Relaxed surfaces of Nb2O4Cs (P4/mmm)

Miller indices refer to the conventional cell with roughly a = 4.2 Å, c = 16.9 Å. A slab's termination, or an adsorbate's site, needn't be the most stable one. Unless it was free, the lattice is the bulk crystal's, which may come from another functional.

A (001) slab (6 Cs, 12 Nb and 24 O atoms), relaxed in r2SCAN with the first 26 atoms held:
42
Lattice="4.1571 0 0 0 8.3141 0 0 0 33.0476" pbc="T T F"
Cs 0 0 12.302
O 2.079 2.079 12.279
Cs 0 4.157 12.302
O 2.079 6.236 12.279
Nb 2.079 2.079 14.349
Nb 2.079 6.236 14.349
O 2.079 0 14.442
O 0 2.079 14.442
O 2.079 4.157 14.442
O 0 6.236 14.442
O 0 0 16.524
Nb 2.079 0 16.524
Nb 0 2.079 16.524
O 0 4.157 16.524
Nb 2.079 4.157 16.524
Nb 0 6.236 16.524
O 2.079 0 18.605
O 0 2.079 18.605
O 2.079 4.157 18.605
O 0 6.236 18.605
Nb 2.079 2.079 18.699
Nb 2.079 6.236 18.699
Cs 0 0 20.745
Cs 0 4.157 20.745
O 2.079 2.079 20.768
O 2.079 6.236 20.768
Cs 0 8.226 7.773
O 2.079 6.35 8.25
O 2.079 0.376 9.88
O 2.079 4.113 9.992
Nb 2.079 5.996 9.977
O 0 2.194 10.166
O 0 6.241 10.152
Nb 2.079 2.116 10.4
Nb 2.079 6.273 22.647
O 0 2.083 22.895
O 0 6.351 22.881
Nb 2.079 1.839 23.071
O 2.079 8.27 23.056
O 2.079 4.533 23.168
O 2.079 2.193 24.798
Cs 0 4.068 25.275

A (001) slab (6 Cs, 12 Nb and 24 O atoms), relaxed in r2SCAN with the first 24 atoms held:
42
Lattice="4.1571 0 0 0 8.3141 0 0 0 33.0476" pbc="T T F"
Cs 0 8.226 6.523
O 2.079 6.35 7
O 2.079 0.376 8.63
O 2.079 4.113 8.742
Nb 2.079 5.996 8.727
O 0 2.194 8.916
O 0 6.241 8.902
Nb 2.079 2.116 9.15
O 2.079 2.079 11.029
O 2.079 6.236 11.029
Cs 0 0 11.052
Cs 0 4.157 11.052
Nb 2.079 2.079 13.099
Nb 2.079 6.236 13.099
O 2.079 0 13.192
O 0 2.079 13.192
O 2.079 4.157 13.192
O 0 6.236 13.192
O 0 0 15.274
Nb 2.079 0 15.274
Nb 0 2.079 15.274
O 0 4.157 15.274
Nb 2.079 4.157 15.274
Nb 0 6.236 15.274
Nb 2.079 6.228 17.318
O 2.079 0.011 17.366
O 0 2.085 17.359
O 2.079 4.144 17.374
O 0 6.233 17.368
Nb 2.079 2.082 17.547
O 2.079 2.075 19.425
Cs 0 0.045 19.603
Cs 0 4.099 19.674
O 2.079 6.228 19.718
Nb 2.079 6.255 21.536
O 0 6.351 21.825
O 2.079 0.002 21.936
O 0 2.107 21.851
O 2.079 4.473 22.039
Nb 2.079 1.863 22.086
O 2.079 2.141 23.812
Cs 0 4.155 24.171

A (001) slab with CO added as an adsorbate (1 C, 12 Cs, 24 Nb and 49 O atoms), relaxed in r2SCAN with the first 48 atoms held:
86
Lattice="8.3141 0 0 0 8.3141 0 0 0 33.0476" pbc="T T F"
Cs 0 8.226 6.523
Cs 4.157 8.226 6.523
O 2.079 6.35 7
O 6.236 6.35 7
O 2.079 0.376 8.63
O 6.236 0.376 8.63
O 2.079 4.113 8.742
O 6.236 4.113 8.742
Nb 2.079 5.996 8.727
Nb 6.236 5.996 8.727
O 0 2.194 8.916
O 4.157 2.194 8.916
O 0 6.241 8.902
O 4.157 6.241 8.902
Nb 2.079 2.116 9.15
Nb 6.236 2.116 9.15
O 2.079 2.079 11.029
O 6.236 2.079 11.029
O 2.079 6.236 11.029
O 6.236 6.236 11.029
Cs 0 0 11.052
Cs 4.157 0 11.052
Cs 0 4.157 11.052
Cs 4.157 4.157 11.052
Nb 2.079 2.079 13.099
Nb 6.236 2.079 13.099
Nb 2.079 6.236 13.099
Nb 6.236 6.236 13.099
O 2.079 0 13.192
O 6.236 0 13.192
O 0 2.079 13.192
O 4.157 2.079 13.192
O 2.079 4.157 13.192
O 6.236 4.157 13.192
O 0 6.236 13.192
O 4.157 6.236 13.192
O 0 0 15.274
Nb 2.079 0 15.274
O 4.157 0 15.274
Nb 6.236 0 15.274
Nb 0 2.079 15.274
Nb 4.157 2.079 15.274
O 0 4.157 15.274
Nb 2.079 4.157 15.274
O 4.157 4.157 15.274
Nb 6.236 4.157 15.274
Nb 0 6.236 15.274
Nb 4.157 6.236 15.274
Nb 2.083 6.232 17.337
Nb 6.234 6.228 17.321
O 2.08 0.013 17.37
O 6.232 0.006 17.361
O 4.156 2.083 17.362
O 8.313 2.083 17.356
O 2.081 4.148 17.377
O 6.233 4.141 17.369
O 0.001 6.232 17.365
O 4.159 6.232 17.37
Nb 2.082 2.089 17.54
Nb 6.232 2.076 17.538
O 6.24 2.054 19.408
Cs 8.308 0.031 19.55
O 2.067 2.099 19.456
Cs 4.153 0.036 19.604
Cs 8.291 4.112 19.612
Cs 4.198 4.103 19.665
O 2.076 6.228 19.663
O 6.247 6.23 19.696
Nb 2.161 6.192 21.511
Nb 6.395 6.275 21.529
O 1.992 0.072 21.758
O 4.287 2.118 21.82
O 8.263 2.12 21.787
O 3.98 6.33 21.831
O 8.251 6.337 21.816
Nb 1.853 1.933 21.935
O 1.994 4.354 21.88
O 6.153 8.229 22.006
Nb 6.107 1.806 22.12
O 6.15 4.555 22.137
O 2.019 2.139 23.676
O 6.215 2.123 23.846
C 1.989 7.078 23.859
Cs 4.075 4.085 24.158
Cs 8.269 4.116 24.188
O 1.96 7.729 24.781

A (001) slab with CO added as an adsorbate (1 C, 12 Cs, 24 Nb and 49 O atoms), relaxed in r2SCAN with the first 48 atoms held:
86
Lattice="8.3141 0 0 0 8.3141 0 0 0 33.0476" pbc="T T F"
Cs 0 8.226 6.523
Cs 4.157 8.226 6.523
O 2.079 6.35 7
O 6.236 6.35 7
O 2.079 0.376 8.63
O 6.236 0.376 8.63
O 2.079 4.113 8.742
O 6.236 4.113 8.742
Nb 2.079 5.996 8.727
Nb 6.236 5.996 8.727
O 0 2.194 8.916
O 4.157 2.194 8.916
O 0 6.241 8.902
O 4.157 6.241 8.902
Nb 2.079 2.116 9.15
Nb 6.236 2.116 9.15
O 2.079 2.079 11.029
O 6.236 2.079 11.029
O 2.079 6.236 11.029
O 6.236 6.236 11.029
Cs 0 0 11.052
Cs 4.157 0 11.052
Cs 0 4.157 11.052
Cs 4.157 4.157 11.052
Nb 2.079 2.079 13.099
Nb 6.236 2.079 13.099
Nb 2.079 6.236 13.099
Nb 6.236 6.236 13.099
O 2.079 0 13.192
O 6.236 0 13.192
O 0 2.079 13.192
O 4.157 2.079 13.192
O 2.079 4.157 13.192
O 6.236 4.157 13.192
O 0 6.236 13.192
O 4.157 6.236 13.192
O 0 0 15.274
Nb 2.079 0 15.274
O 4.157 0 15.274
Nb 6.236 0 15.274
Nb 0 2.079 15.274
Nb 4.157 2.079 15.274
O 0 4.157 15.274
Nb 2.079 4.157 15.274
O 4.157 4.157 15.274
Nb 6.236 4.157 15.274
Nb 0 6.236 15.274
Nb 4.157 6.236 15.274
Nb 2.072 6.228 17.32
Nb 6.238 6.232 17.34
O 2.077 0.004 17.359
O 6.238 0.015 17.374
O 0.003 2.083 17.359
O 4.164 2.083 17.357
O 2.077 4.141 17.367
O 6.237 4.15 17.379
O 0 6.233 17.371
O 4.155 6.232 17.368
Nb 2.086 2.074 17.526
Nb 6.234 2.091 17.541
O 2.121 2.045 19.382
O 6.233 2.109 19.464
Cs 4.145 0.009 19.58
Cs 0.006 0.072 19.597
Cs 4.097 4.131 19.64
Cs 0.041 4.071 19.657
O 2.055 6.235 19.725
O 6.257 6.225 19.659
Nb 6.168 6.181 21.507
Nb 1.916 6.286 21.56
O 6.29 0.103 21.742
O 4.189 2.128 21.802
O 0.055 6.335 21.84
O 4.364 6.332 21.833
Nb 6.094 1.955 21.93
O 0.321 2.119 21.863
O 6.307 4.329 21.862
O 2.209 8.198 22.097
Nb 2.115 1.78 22.212
O 2.209 4.596 22.208
O 6.276 2.153 23.669
C 6.542 7.091 23.817
O 2.206 2.125 23.934
Cs 0.037 4.043 24.182
Cs 4.247 4.188 24.226
O 6.812 7.728 24.71

A (001) slab with CO added as an adsorbate (1 C, 12 Cs, 24 Nb and 49 O atoms), relaxed in r2SCAN with the first 48 atoms held:
86
Lattice="8.3141 0 0 0 8.3141 0 0 0 33.0476" pbc="T T F"
Cs 0 8.226 6.523
Cs 4.157 8.226 6.523
O 2.079 6.35 7
O 6.236 6.35 7
O 2.079 0.376 8.63
O 6.236 0.376 8.63
O 2.079 4.113 8.742
O 6.236 4.113 8.742
Nb 2.079 5.996 8.727
Nb 6.236 5.996 8.727
O 0 2.194 8.916
O 4.157 2.194 8.916
O 0 6.241 8.902
O 4.157 6.241 8.902
Nb 2.079 2.116 9.15
Nb 6.236 2.116 9.15
O 2.079 2.079 11.029
O 6.236 2.079 11.029
O 2.079 6.236 11.029
O 6.236 6.236 11.029
Cs 0 0 11.052
Cs 4.157 0 11.052
Cs 0 4.157 11.052
Cs 4.157 4.157 11.052
Nb 2.079 2.079 13.099
Nb 6.236 2.079 13.099
Nb 2.079 6.236 13.099
Nb 6.236 6.236 13.099
O 2.079 0 13.192
O 6.236 0 13.192
O 0 2.079 13.192
O 4.157 2.079 13.192
O 2.079 4.157 13.192
O 6.236 4.157 13.192
O 0 6.236 13.192
O 4.157 6.236 13.192
O 0 0 15.274
Nb 2.079 0 15.274
O 4.157 0 15.274
Nb 6.236 0 15.274
Nb 0 2.079 15.274
Nb 4.157 2.079 15.274
O 0 4.157 15.274
Nb 2.079 4.157 15.274
O 4.157 4.157 15.274
Nb 6.236 4.157 15.274
Nb 0 6.236 15.274
Nb 4.157 6.236 15.274
Nb 2.082 6.228 17.327
Nb 6.239 6.228 17.326
O 2.078 0.011 17.366
O 6.235 0.01 17.365
O 4.15 2.085 17.359
O 8.307 2.085 17.359
O 2.078 4.144 17.374
O 6.235 4.144 17.373
O 0.003 6.231 17.367
O 4.16 6.231 17.367
Nb 2.077 2.085 17.542
Nb 6.232 2.084 17.54
O 2.056 2.076 19.437
O 6.209 2.072 19.43
Cs 0 0.043 19.572
Cs 4.159 0.038 19.574
Cs 0.004 4.097 19.656
Cs 4.169 4.104 19.657
O 2.084 6.228 19.659
O 6.243 6.23 19.667
Nb 2.18 6.254 21.495
Nb 6.352 6.262 21.502
O 3.996 2.1 21.811
O 8.134 2.096 21.813
O 4.011 6.353 21.825
O 8.189 6.352 21.815
O 1.976 8.301 21.885
O 6.134 8.287 21.909
Nb 6.272 1.847 22.047
Nb 2.126 1.856 22.027
O 1.966 4.476 22.005
O 6.122 4.496 22.032
O 1.99 2.139 23.756
O 6.151 2.135 23.776
Cs 4.09 4.138 24.165
Cs 8.253 4.15 24.183
O 0.029 7.978 24.998
C 0.005 0.72 25.397

A (001) slab (12 Cs, 24 Nb and 48 O atoms), relaxed in r2SCAN with the first 48 atoms held:
84
Lattice="8.3141 0 0 0 8.3141 0 0 0 33.0476" pbc="T T F"
Cs 0 8.226 6.523
Cs 4.157 8.226 6.523
O 2.079 6.35 7
O 6.236 6.35 7
O 2.079 0.376 8.63
O 6.236 0.376 8.63
O 2.079 4.113 8.742
O 6.236 4.113 8.742
Nb 2.079 5.996 8.727
Nb 6.236 5.996 8.727
O 0 2.194 8.916
O 4.157 2.194 8.916
O 0 6.241 8.902
O 4.157 6.241 8.902
Nb 2.079 2.116 9.15
Nb 6.236 2.116 9.15
O 2.079 2.079 11.029
O 6.236 2.079 11.029
O 2.079 6.236 11.029
O 6.236 6.236 11.029
Cs 0 0 11.052
Cs 4.157 0 11.052
Cs 0 4.157 11.052
Cs 4.157 4.157 11.052
Nb 2.079 2.079 13.099
Nb 6.236 2.079 13.099
Nb 2.079 6.236 13.099
Nb 6.236 6.236 13.099
O 2.079 0 13.192
O 6.236 0 13.192
O 0 2.079 13.192
O 4.157 2.079 13.192
O 2.079 4.157 13.192
O 6.236 4.157 13.192
O 0 6.236 13.192
O 4.157 6.236 13.192
O 0 0 15.274
Nb 2.079 0 15.274
O 4.157 0 15.274
Nb 6.236 0 15.274
Nb 0 2.079 15.274
Nb 4.157 2.079 15.274
O 0 4.157 15.274
Nb 2.079 4.157 15.274
O 4.157 4.157 15.274
Nb 6.236 4.157 15.274
Nb 0 6.236 15.274
Nb 4.157 6.236 15.274
Nb 2.077 6.234 17.242
Nb 6.237 6.241 17.282
O 6.238 0.018 17.39
O 4.164 2.079 17.361
O 8.301 2.077 17.374
O 2.078 4.154 17.379
O 6.237 4.16 17.38
O 0.005 6.237 17.393
O 4.152 6.238 17.394
O 2.077 8.304 17.374
Nb 2.091 2.062 17.529
Nb 6.222 2.086 17.601
O 2.124 2.045 19.346
O 6.173 2.143 19.406
Cs 0.124 4.058 19.942
Cs 0.027 0.107 19.991
Cs 4.012 4.194 19.964
Cs 4.111 8.304 20.129
O 6.281 6.252 20.366
O 2.001 6.179 21.103
O 6.431 0.629 22.193
Nb 6.351 5.959 22.157
O 6.425 4.033 22.27
O 3.983 2.314 22.576
O 0.816 2.501 22.785
Nb 1.646 6.475 22.841
Nb 5.899 2.201 22.857
O 4.816 6.374 22.932
O 8.047 6.413 23.028
O 2.206 8.228 23.367
Nb 2.312 1.829 23.48
O 2.196 5.153 23.907
O 6.118 2.246 24.618
O 2.368 2.338 25.188
Cs 0.014 3.965 25.346
Cs 4.364 4.58 25.449
